Relaxed crystal structures

RbPO3 (P21/c), relaxed in PBE:
{"group": "P2_1/c", "cell": {"a": 6.635, "b": 4.329, "c": 13.421, "beta": 113.78}, "sites": [["Rb", "4e", 0.1862, 0.133, 0.4073], ["P", "4e", 0.3613, 0.5127, 0.6793], ["O", "4e", 0.1526, 0.128, 0.1772], ["O", "4e", 0.366, 0.6569, 0.5785], ["O", "4e", 0.4379, 0.74, 0.2803]]}

RbPF6 (R-3m), relaxed in PBE:
{"group": "R-3m", "cell": {"a": 7.634, "c": 7.608}, "sites": [["Rb", "3a", 0, 0, 0], ["P", "3b", 0, 0, 0.5], ["F", "18h", 0.1009, 0.8991, 0.625]]}

BPO4 (P3121), relaxed in PBE:
{"group": "P3_121", "cell": {"a": 4.547, "c": 10.057}, "sites": [["B", "3a", 0.47, 0, "1/3"], ["P", "3b", 0.4689, 0, "5/6"], ["O", "6c", 0.4075, 0.2645, 0.3874], ["O", "6c", 0.4054, 0.2758, 0.8924]]}

RbPF6 (R-3), relaxed in PBE:
{"group": "R-3", "cell": {"a": 5.555, "c": 15.031}, "sites": [["P", "3a", 0, 0, 0], ["Rb", "3b", 0, 0, 0.5], ["F", "18f", 0.276, 0.1676, 0.0629]]}

RbPF6 (Pnnm), relaxed in PBE:
{"group": "Pnnm", "cell": {"a": 5.976, "b": 8.059, "c": 5.517}, "sites": [["P", "2a", 0, 0, 0], ["Rb", "2c", 0, 0.5, 0], ["F", "4g", 0.2644, 0.054, 0], ["F", "8h", 0.0515, 0.8614, 0.2099]]}

YPO4 (I41/amd), relaxed in PBE:
{"group": "I4_1/amd", "origin": 2, "cell": {"a": 6.977, "c": 6.054}, "sites": [["Y", "4a", 0, 0.75, 0.125], ["P", "4b", 0, 0.25, 0.375], ["O", "16h", 0, 0.0759, 0.2143]]}

BPO4 (C2221), relaxed in PBE:
{"group": "C222_1", "cell": {"a": 6.421, "b": 6.421, "c": 6.293}, "sites": [["P", "4a", 0.3076, 0, 0], ["B", "4b", 0, 0.1915, 0.25], ["O", "8c", 0.1784, 0.0552, 0.1986], ["O", "8c", 0.4508, 0.1841, 0.9391]]}

RbPF6 (C2/c), relaxed in PBE:
{"group": "C2/c", "cell": {"a": 10.078, "b": 5.464, "c": 10.16, "beta": 105.11}, "sites": [["P", "4c", 0.25, 0.25, 0], ["Rb", "4e", 0, 0.3202, 0.25], ["F", "8f", 0.2195, 0.0928, 0.1263], ["F", "8f", 0.3912, 0.3571, 0.103], ["F", "8f", 0.1629, 0.4811, 0.0374]]}

AlPO4 (Cmcm), relaxed in PBE:
{"group": "Cmcm", "cell": {"a": 5.153, "b": 7.667, "c": 6.107}, "sites": [["Al", "4a", 0, 0, 0], ["P", "4c", 0, 0.3449, 0.25], ["O", "8f", 0, 0.2346, 0.0433], ["O", "8g", 0.2494, 0.4665, 0.25]]}
